Relaxed point defects in YScS3 (Pnma)

Each is one defect in a periodic cell, named by the atoms that it adds and removes. Nearby atoms may have rearranged, and its site needn't be the most stable one. Unless it was free, the lattice is the bulk crystal's, which may come from another functional.

P in place of one S atom (PS35Sc12Y12, charge +3), loosely relaxed in r2SCAN+rVV10:
60
Lattice="6.9995 0 -6.3523 0 -9.4714 0 -6.9995 0 -12.7045" pbc="T T T"
S -2.195 -4.126 -16.998
S -2.245 -0.715 -16.982
S 0.01 -7.179 -16.713
Sc -0.086 -4.588 -15.862
Sc -0.221 -0.228 -15.781
Y -2.816 -7.115 -15.588
P 1.673 -7.595 -15.402
S 0.515 -2.388 -14.819
S 2.07 -5.589 -14.692
S -1.339 -8.783 -13.792
S -1.292 -5.38 -13.821
S -3.142 -2.376 -13.616
Y -6.228 -7.136 -13.129
Y 0.541 -7.083 -12.731
Sc -3.526 -4.732 -12.747
Sc -3.527 -0.04 -12.699
Sc 3.523 -4.768 -12.59
Y -0.713 -2.406 -12.367
S 3.135 -7.152 -11.855
S -3.78 -7.094 -11.918
S 1.248 -0.582 -11.684
S -5.71 -4.079 -11.559
S 1.3 -4.071 -11.558
S -5.67 -0.631 -11.401
S -2.201 -0.683 -10.653
S -2.204 -4.202 -10.607
S -0.164 -7.077 -10.235
Y -4.131 -2.419 -9.903
Y 2.798 -2.317 -9.734
Y -2.636 -6.829 -9.453
Sc -0.017 -0.016 -9.513
Sc 0.093 -4.676 -9.425
Y 4.218 -7.167 -9.273
S 0.34 -2.337 -8.606
S 2.226 -8.875 -8.446
S 2.24 -5.461 -8.397
S -1.439 -8.705 -7.567
S 5.736 -5.467 -7.459
S 5.752 -8.89 -7.44
S -1.26 -5.305 -7.384
S -3.215 -2.385 -7.325
S 3.857 -2.416 -7.244
Y 0.702 -7.14 -6.595
Sc 3.522 -4.798 -6.365
Sc 3.479 -0.045 -6.379
Sc -3.438 -0.044 -6.276
Y 6.331 -2.335 -6.151
Y -0.709 -2.498 -6.115
S 3.208 -7.162 -5.414
S 1.304 -4.14 -5.25
S 1.261 -0.725 -5.291
S -2.199 -0.703 -4.317
S -2.252 -4.086 -4.231
S -0.328 -7.143 -4.078
Y 2.755 -2.449 -3.444
Sc -0.02 -4.768 -3.197
Sc 0.025 -0.045 -3.209
S 0.334 -2.404 -2.28
S 2.222 -8.856 -2.095
S 2.22 -5.389 -2.115

P in place of one S atom (PS35Sc12Y12, charge +2, atomic moments summing to 0.6 μB), relaxed in r2SCAN+rVV10:
60
Lattice="6.9995 0 -6.3523 0 -9.4714 0 -6.9995 0 -12.7045" pbc="T T T"
S -2.213 -4.077 -16.979
S -2.237 -0.705 -16.974
S -0.338 -7.152 -16.802
Sc -0.087 -4.741 -15.902
Sc -0.131 -0.061 -15.877
Y -2.836 -7.135 -15.645
P 2.081 -8.055 -14.888
S 0.477 -2.398 -14.942
S 2.081 -5.902 -14.738
S -1.331 -8.86 -13.797
S -1.31 -5.438 -13.82
S -3.192 -2.392 -13.567
Y -6.301 -7.1 -12.998
Y 0.499 -7.156 -12.698
Sc -3.506 -4.778 -12.733
Sc 3.494 -4.756 -12.665
Sc -3.532 -0.011 -12.707
Y -0.709 -2.344 -12.471
S -3.832 -7.124 -11.783
S 3.127 -7.112 -11.794
S 1.257 -0.579 -11.677
S -5.707 -4.137 -11.567
S 1.281 -4.04 -11.613
S -5.696 -0.657 -11.513
S -2.195 -4.184 -10.617
S -2.193 -0.639 -10.633
S -0.072 -7.076 -10.182
Y -4.151 -2.405 -9.971
Y 2.832 -2.321 -9.772
Sc 0.079 -4.642 -9.465
Sc 0.024 -0.036 -9.498
Y -2.54 -6.955 -9.402
Y 4.228 -7.125 -9.253
S 0.391 -2.337 -8.59
S 2.248 -8.849 -8.44
S 2.252 -5.393 -8.414
S -1.31 -8.778 -7.484
S 5.72 -8.829 -7.462
S 5.718 -5.397 -7.464
S -1.275 -5.32 -7.424
S -3.235 -2.357 -7.378
S 3.861 -2.378 -7.268
Y 0.721 -7.099 -6.623
Sc -3.463 -9.433 -6.35
Sc 3.492 -0.022 -6.359
Sc 3.501 -4.74 -6.349
Y -0.737 -2.395 -6.124
Y 6.308 -2.392 -6.12
S 3.173 -7.12 -5.455
S 1.285 -4.07 -5.252
S 1.276 -0.689 -5.261
S -2.238 -4.062 -4.309
S -2.214 -0.657 -4.344
S -0.345 -7.106 -4.115
Y 2.749 -2.397 -3.415
Sc 0.008 -9.467 -3.2
Sc -0.007 -4.75 -3.198
S 0.301 -2.374 -2.28
S 2.197 -8.828 -2.066
S 2.205 -5.405 -2.085
